Relaxed crystal structures

Bi4As3Te (Pm), relaxed in r2SCAN+rVV10:
{"group": "Pm", "cell": {"a": 7.659, "b": 4.129, "c": 7.723, "beta": 106.55}, "sites": [["Bi", "1a", 0, 0, 0], ["Bi", "1a", 0.4687, 0, 0.4642], ["Bi", "1b", 0.0238, 0.5, 0.484], ["Bi", "1b", 0.5098, 0.5, 0.0037], ["As", "1a", 0.2372, 0, 0.6875], ["As", "1a", 0.7379, 0, 0.1941], ["As", "1b", 0.2468, 0.5, 0.2044], ["Te", "1b", 0.7467, 0.5, 0.7012]]}

Pb3BiTe4 (Pm-3m), relaxed in r2SCAN+rVV10:
{"group": "Pm-3m", "cell": {"a": 6.492}, "sites": [["Bi", "1a", 0, 0, 0], ["Pb", "3c", 0, 0.5, 0.5], ["Te", "1b", 0.5, 0.5, 0.5], ["Te", "3d", 0.5, 0, 0]]}

Pb3Bi4Te6 (R-3m), relaxed in r2SCAN+rVV10:
{"group": "R-3m", "cell": {"a": 4.508, "c": 76.719}, "sites": [["Pb", "3a", 0, 0, 0], ["Pb", "6c", 0, 0, 0.3834], ["Bi", "6c", 0, 0, 0.2324], ["Bi", "6c", 0, 0, 0.1561], ["Te", "6c", 0, 0, 0.3083], ["Te", "6c", 0, 0, 0.075], ["Te", "6c", 0, 0, 0.4559]]}
